Relaxed structures: Fdd2 Sr3P4(110) on Pnma CsPbBr3(010)

2 cells of Sr3P4(110) on 2 of CsPbBr3(010), with [001] along [101]; the film is strained by +4.7% and −2.5% in the plane and −0.3% along its normal. The learned potential PET-MAD placed the film on the substrate, for up to three pairs of terminations. DFT then relaxed up to 6 Å on each side of the interface, with the rest of the substrate held and the rest of the film rigid, and the same atoms of each slab alone.

The interface (48 Br, 16 Cs, 64 P, 16 Pb and 48 Sr atoms), relaxed in r2SCAN+rVV10:
192
Lattice="7.9385 8.429 0 -7.9385 8.429 0 0 0 57.6" pbc="T T F"
Br 3.622 4.257 6.984
Br -7.605 8.458 6.979
Br 0.334 8.458 6.979
Br 3.622 12.686 6.984
Cs -0.029 3.66 7.266
Cs -3.928 7.874 7.267
Cs 4.011 7.874 7.267
Cs -0.029 12.089 7.266
Br -1.514 5.88 9.588
Br -2.453 10.093 9.586
Br 5.485 10.093 9.586
Br -1.514 14.309 9.588
Pb 3.96 4.213 9.907
Pb -7.927 8.424 9.903
Pb 0.011 8.424 9.903
Pb 3.96 12.642 9.907
Br 1.503 2.573 10.376
Br -5.47 6.785 10.376
Br 2.468 6.785 10.376
Br 1.503 11.002 10.376
Br -3.457 4.184 12.938
Cs 0.179 4.796 12.938
Br -0.513 8.398 12.938
Br 7.426 8.398 12.938
Cs -4.148 9.011 12.938
Cs 3.791 9.011 12.938
Br -3.457 12.613 12.938
Cs 0.179 13.225 12.938
Br 1.507 2.561 15.469
Br -5.476 6.776 15.469
Br 2.463 6.776 15.469
Br 1.507 10.99 15.469
Pb 0 0 15.877
Pb -3.969 4.215 15.877
Pb 3.969 4.215 15.877
Pb 0 8.429 15.877
Br -1.507 5.868 16.285
Br -2.463 10.082 16.285
Br 5.476 10.082 16.285
Br -1.507 14.297 16.285
Cs -0.179 3.633 18.816
Br 3.457 4.245 18.816
Cs -3.791 7.847 18.816
Cs 4.148 7.847 18.816
Br -7.426 8.46 18.816
Br 0.513 8.46 18.816
Cs -0.179 12.062 18.816
Br 3.457 12.674 18.816
Br -1.507 5.868 21.347
Br -2.463 10.082 21.347
Br 5.476 10.082 21.347
Br -1.507 14.297 21.347
Pb 0 0 21.756
Pb -3.969 4.215 21.756
Pb 3.969 4.215 21.756
Pb 0 8.429 21.756
Br 1.507 2.561 22.164
Br -5.476 6.776 22.164
Br 2.463 6.776 22.164
Br 1.507 10.99 22.164
Cs -4.071 9.27 24.419
Cs 0.283 13.556 24.475
Cs 4.147 8.451 24.695
Br -3.396 12.791 24.7
Br -0.094 0.273 24.757
Cs -0.325 4.129 24.762
Br -0.768 7.723 24.826
Br 3.968 12.128 24.786
Br -4.77 6.974 26.828
Br 0.173 11.089 26.786
Br 2.019 2.483 27.165
Br 1.959 6.062 27.252
Br 6.065 6.669 27.272
Br 5.807 10.335 27.567
Pb 3.206 11.664 27.712
Pb -0.41 7.599 27.767
Pb -7.275 8.519 28.009
Pb -3.363 12.793 28.082
P -1.699 5.29 28.976
P 2.266 9.346 29.093
Br -2.667 9.722 29.076
Br 1.239 13.896 29.3
Sr 0.951 3.978 29.566
Sr -4.033 7.033 29.728
Sr 4.967 8.169 29.652
Sr -0.046 11.204 29.774
P -0.296 1.16 30.645
P 3.653 5.34 30.617
P -6.036 9.32 30.724
P -2.074 13.526 30.749
P -0.992 6.366 30.782
P 2.979 10.501 30.832
Sr -2.499 3.68 31.448
Sr 1.439 7.901 31.569
Sr -3.629 10.956 31.776
Sr 0.327 15.215 31.837
P 0.036 5.16 32.455
P -5.011 8.268 32.514
P 4.028 9.346 32.512
P -1.062 12.476 32.534
P -4.771 6.038 32.584
P -0.813 10.246 32.588
Sr -2.154 7.37 33.448
Sr 0.74 2.113 33.453
Sr 4.71 6.316 33.477
Sr 1.832 11.6 33.451
P -1.269 4.393 34.134
P 2.714 8.602 34.196
P 3.278 3.736 34.53
P 7.245 7.949 34.542
Sr 1.201 5.913 35.263
Sr -5.762 6.898 35.294
Sr 5.17 10.127 35.263
Sr -1.793 11.112 35.294
P 0.147 0.706 36.217
P 4.116 4.921 36.217
P -0.889 8.129 36.245
P -3.111 8.388 36.23
P 3.08 12.344 36.245
P 0.858 12.603 36.23
Sr -2.393 5.519 37.113
Sr 1.576 9.734 37.113
Sr -5.365 10.771 37.104
Sr -1.395 14.986 37.104
P 0.372 4.796 38.018
P 0.161 7.044 38.004
P -6.787 8.099 38.018
P 4.342 9.011 38.018
P 4.13 11.259 38.004
P -2.818 12.313 38.018
Sr -0.972 1.917 38.94
Sr 2.997 6.132 38.94
Sr -1.995 9.253 38.991
Sr 1.974 13.467 38.991
P -4.085 11.568 39.694
P -0.115 15.782 39.694
P -3.432 6.651 40.029
P 0.537 10.865 40.029
Sr -0.575 5.605 40.791
Sr -5.52 8.834 40.76
Sr 3.394 9.819 40.791
Sr -1.551 13.049 40.76
P 0.328 2.622 41.742
P -1.894 2.881 41.727
P 4.297 6.836 41.742
P 2.076 7.095 41.727
P -2.605 7.842 41.714
P 1.365 12.057 41.714
Sr 2.794 4.226 42.61
Sr -4.147 5.264 42.601
Sr 6.763 8.441 42.61
Sr -0.178 9.479 42.601
P 1.378 1.537 43.501
P 5.348 5.752 43.501
P -1.6 6.806 43.514
P -6.348 7.718 43.515
P 2.369 11.02 43.514
P -2.379 11.932 43.515
Sr -3.724 9.053 44.437
Sr 0.245 13.268 44.437
Sr -0.778 3.745 44.488
Sr 3.192 7.96 44.488
P -2.867 6.06 45.191
P 1.102 10.275 45.191
P 1.696 5.408 45.461
P 5.666 9.623 45.461
Sr -0.364 7.551 46.285
Sr -7.367 8.566 46.25
Sr 3.606 11.765 46.285
Sr -3.398 12.781 46.25
P -1.407 2.367 47.153
P 2.562 6.581 47.153
P -2.485 9.8 47.262
P -4.725 9.97 47.283
P 1.485 14.014 47.262
P -0.756 14.185 47.283
Sr -3.87 7.075 47.916
Sr 0.1 11.29 47.916
Sr 0.995 4.088 48.112
Sr 4.964 8.302 48.112
P -0.318 1.422 48.977
P 3.651 5.636 48.977
P -1.222 6.555 49.101
P -1.559 8.796 49.129
P 2.748 10.77 49.101
P 2.41 13.01 49.129
Sr -3.741 11.106 49.816
Sr 0.228 15.32 49.816
Sr -2.538 3.467 49.882
Sr 1.432 7.681 49.882
P 2.405 4.912 50.628
P 6.375 9.126 50.628

The strained slab of Fdd2 Sr3P4(110) alone (64 P and 48 Sr atoms), relaxed in r2SCAN+rVV10:
112
Lattice="7.9385 8.429 0 -7.9385 8.429 0 0 0 34.56" pbc="T T F"
P -1.778 5.177 6.523
P 2.192 9.392 6.523
Sr 0.906 4.054 7.267
Sr -3.731 7.212 7.325
Sr 4.875 8.269 7.267
Sr 0.238 11.426 7.325
P -0.274 1.319 8.084
P 3.695 5.534 8.084
P -6 9.403 8.054
P -2.03 13.618 8.054
P -0.944 6.332 8.18
P 3.025 10.547 8.18
Sr -2.558 3.727 9
Sr 1.411 7.942 9
Sr -3.697 11.22 9.224
Sr 0.272 15.435 9.224
P -4.885 6.143 9.821
P -0.915 10.357 9.821
P -5.016 8.422 9.897
P -1.046 12.637 9.897
P -0.076 5.234 9.999
P 3.894 9.449 9.999
Sr 0.699 2.185 10.903
Sr 4.668 6.399 10.902
Sr -2.167 7.407 10.89
Sr 1.802 11.622 10.889
P -1.333 4.418 11.697
P 2.636 8.633 11.697
P 3.271 3.77 11.966
P 7.24 7.984 11.966
Sr 1.18 5.958 12.684
Sr -5.782 6.944 12.714
Sr 5.149 10.173 12.684
Sr -1.813 11.158 12.714
P 0.126 0.752 13.638
P 4.096 4.966 13.638
P -0.91 8.175 13.665
P -3.132 8.434 13.65
P 3.059 12.39 13.665
P 0.837 12.649 13.65
Sr -2.414 5.565 14.534
Sr 1.555 9.78 14.534
Sr -5.385 10.817 14.525
Sr -1.416 15.032 14.525
P 0.352 4.842 15.438
P 0.14 7.09 15.425
P -6.808 8.144 15.438
P 4.321 9.056 15.438
P 4.109 11.305 15.425
P -2.838 12.359 15.438
Sr -0.993 1.963 16.361
Sr 2.976 6.177 16.361
Sr -2.016 9.298 16.412
Sr 1.953 13.513 16.412
P -4.105 11.614 17.115
P -0.136 15.828 17.115
P -3.453 6.696 17.449
P 0.516 10.911 17.449
Sr -0.596 5.651 18.211
Sr -5.541 8.88 18.181
Sr 3.374 9.865 18.211
Sr -1.572 13.094 18.181
P -1.914 2.927 19.147
P 2.055 7.141 19.147
P -2.625 7.888 19.135
P 1.344 12.103 19.135
P 0.308 2.668 19.162
P 4.277 6.882 19.162
Sr 2.773 4.272 20.031
Sr -4.168 5.31 20.022
Sr 6.742 8.487 20.031
Sr -0.198 9.524 20.022
P 1.357 1.583 20.922
P 5.327 5.797 20.922
P -1.621 6.851 20.935
P -6.369 7.763 20.935
P 2.349 11.066 20.935
P -2.4 11.978 20.935
Sr -0.798 3.791 21.909
Sr 3.171 8.005 21.909
Sr -3.745 9.099 21.858
Sr 0.224 13.313 21.858
P -2.888 6.106 22.612
P 1.081 10.321 22.612
P 1.676 5.454 22.882
P 5.645 9.668 22.882
Sr -0.384 7.597 23.705
Sr -7.388 8.612 23.671
Sr 3.585 11.811 23.705
Sr -3.418 12.826 23.671
P -1.428 2.412 24.574
P 2.541 6.627 24.574
P -2.505 9.845 24.683
P -4.746 10.016 24.704
P 1.464 14.06 24.683
P -0.776 14.23 24.704
Sr -3.89 7.121 25.337
Sr 0.079 11.336 25.337
Sr 0.974 4.133 25.532
Sr 4.944 8.348 25.532
P -0.339 1.468 26.397
P 3.631 5.682 26.397
P -1.242 6.601 26.521
P -1.58 8.841 26.55
P 2.727 10.816 26.521
P 2.389 13.056 26.55
Sr -3.762 11.151 27.237
Sr 0.207 15.366 27.237
Sr -2.559 3.513 27.302
Sr 1.411 7.727 27.302
P 2.385 4.958 28.049
P 6.354 9.172 28.049

The interface (48 Br, 16 Cs, 64 P, 16 Pb and 48 Sr atoms), relaxed in r2SCAN+rVV10:
192
Lattice="7.9385 8.429 0 -7.9385 8.429 0 0 0 57.6" pbc="T T F"
Br 1.505 2.503 6.646
Br -5.462 6.724 6.646
Br 2.477 6.724 6.646
Br 1.505 10.932 6.646
Pb 0.044 8.354 6.868
Pb -4.011 12.571 6.868
Pb 3.928 12.571 6.868
Pb 0.044 16.783 6.868
Br -1.63 5.936 7.434
Br -2.333 10.151 7.427
Br 5.606 10.151 7.427
Br -1.63 14.365 7.434
Cs -0.17 3.653 9.745
Br 3.457 4.221 9.698
Cs -3.786 7.87 9.744
Cs 4.153 7.87 9.744
Br -7.423 8.433 9.694
Br 0.515 8.433 9.694
Cs -0.171 12.082 9.745
Br 3.457 12.65 9.698
Br -1.507 5.868 12.291
Br -2.463 10.082 12.291
Br 5.476 10.082 12.291
Br -1.507 14.297 12.291
Pb 0 0 12.699
Pb -3.969 4.215 12.699
Pb 3.969 4.215 12.699
Pb 0 8.429 12.699
Br 1.507 2.561 13.107
Br -5.476 6.776 13.107
Br 2.463 6.776 13.107
Br 1.507 10.99 13.107
Br -3.457 4.184 15.638
Cs 0.179 4.796 15.638
Br -0.513 8.398 15.638
Br 7.426 8.398 15.638
Cs -4.148 9.011 15.638
Cs 3.791 9.011 15.638
Br -3.457 12.613 15.638
Cs 0.179 13.225 15.638
Br 1.507 2.561 18.169
Br -5.476 6.776 18.169
Br 2.463 6.776 18.169
Br 1.507 10.99 18.169
Pb 0 0 18.578
Pb -3.969 4.215 18.578
Pb 3.969 4.215 18.578
Pb 0 8.429 18.578
Br -1.507 5.868 18.986
Br -2.463 10.082 18.986
Br 5.476 10.082 18.986
Br -1.507 14.297 18.986
Cs -0.179 3.633 21.517
Br 3.457 4.245 21.517
Cs -3.791 7.847 21.517
Cs 4.148 7.847 21.517
Br -7.426 8.46 21.517
Br 0.513 8.46 21.517
Cs -0.179 12.062 21.517
Br 3.457 12.674 21.517
Br -1.604 5.894 23.937
Br -1.564 14.31 24.044
Br -2.505 10.038 24.188
Br 5.494 9.963 24.209
Pb 3.993 12.549 24.336
Pb 3.877 4.157 24.448
Pb 0.012 8.453 24.441
Br 1.509 11.015 24.438
Br 2.36 6.676 24.567
Pb 0.058 16.743 24.582
Br 1.318 2.648 24.882
Br -5.41 6.636 24.933
Br 0.618 8.854 27.31
Br -3.32 12.868 27.286
Cs -0.421 5.185 27.405
Cs 4.109 8.011 27.384
Cs 0.096 12.51 27.376
Cs -4.584 9.391 27.456
Br -0.127 16.268 27.605
Br 4.622 11.177 28.941
P -2.65 7.393 29.43
P 1.326 3.232 29.462
Sr -0.793 1.25 30.104
Sr 4.021 4.375 30.246
Sr -4.551 5.268 30.218
Sr 0.053 8.608 30.234
P 1.015 11.65 30.949
P 2.801 7.105 30.968
P 5.024 7.374 30.995
P -1.192 11.32 30.988
P -1.795 6.25 31.094
P -5.802 10.458 31.087
Sr -3.46 8.83 31.927
Sr 0.528 4.627 31.954
Sr 3.459 9.905 31.958
Sr -0.571 14.075 32.116
P -5.713 6.434 32.738
P -1.72 2.236 32.813
P 6.027 8.399 32.812
P 2.056 12.6 32.793
P -0.93 7.374 32.903
P -4.904 11.569 32.905
Sr -3.027 5.166 33.803
Sr 3.81 6.237 33.798
Sr -7.01 9.376 33.781
Sr -0.144 10.424 33.808
P 1.787 3.948 34.601
P -2.196 8.163 34.588
P 2.419 8.834 34.849
P -1.552 13.045 34.861
Sr 0.327 6.646 35.587
Sr 5.273 9.876 35.617
Sr -3.642 10.861 35.587
Sr 1.303 14.09 35.617
P 3.243 7.638 36.541
P -0.726 11.853 36.541
P -1.763 4.43 36.568
P -5.732 8.644 36.568
P 3.954 12.6 36.553
P -0.015 16.814 36.553
Sr 0.703 2.825 37.436
Sr -3.267 7.04 37.436
Sr 1.701 10.217 37.428
Sr -2.269 14.431 37.428
P -0.713 5.515 38.327
P -0.501 7.763 38.341
P 4.247 8.675 38.341
P -4.682 9.729 38.327
P -4.47 11.977 38.341
P 0.278 12.889 38.341
Sr -2.869 3.306 39.315
Sr 2.123 6.427 39.264
Sr -6.838 7.521 39.315
Sr -1.846 10.642 39.264
P 2.981 9.42 40.017
P -0.989 13.635 40.017
P -0.336 1.694 40.352
P -4.305 5.908 40.352
Sr 2.521 2.74 41.114
Sr -1.448 6.954 41.114
Sr 5.514 7.939 41.083
Sr 1.545 12.154 41.083
P -3.478 4.716 42.038
P 1.202 5.464 42.05
P -7.447 8.931 42.038
P -2.767 9.678 42.05
P 3.424 5.723 42.065
P -0.545 9.937 42.065
Sr -1.051 3.08 42.925
Sr -5.02 7.295 42.925
Sr 1.92 8.333 42.933
Sr -2.049 12.547 42.933
P -2.473 5.753 43.838
P 4.474 6.808 43.824
P 4.686 9.056 43.838
P -6.443 9.968 43.838
P 0.505 11.022 43.824
P 0.717 13.27 43.838
Sr 2.318 4.599 44.811
Sr -1.651 8.814 44.811
Sr 3.341 11.935 44.761
Sr -0.628 16.149 44.761
P 0.229 2.284 45.514
P -3.74 6.499 45.514
P 0.823 7.151 45.785
P -3.146 11.365 45.785
Sr -1.237 5.008 46.608
Sr 3.668 8.207 46.574
Sr -5.206 9.223 46.608
Sr -0.302 12.422 46.574
P 1.689 5.978 47.477
P -2.28 10.192 47.477
P 6.309 6.803 47.607
P 2.34 11.018 47.607
P 4.581 11.188 47.586
P 0.611 15.403 47.586
Sr -0.774 1.269 48.239
Sr -4.743 5.484 48.239
Sr 0.122 8.471 48.435
Sr -3.848 12.686 48.435
P 2.778 6.922 49.3
P -1.191 11.137 49.3
P -2.095 6.004 49.424
P -6.064 10.218 49.424
P -2.432 3.763 49.453
P -6.402 7.978 49.453
Sr 3.324 9.882 50.14
Sr -0.645 14.097 50.14
Sr 0.558 4.878 50.205
Sr -3.411 9.092 50.205
P 1.532 7.647 50.951
P -2.437 11.861 50.951
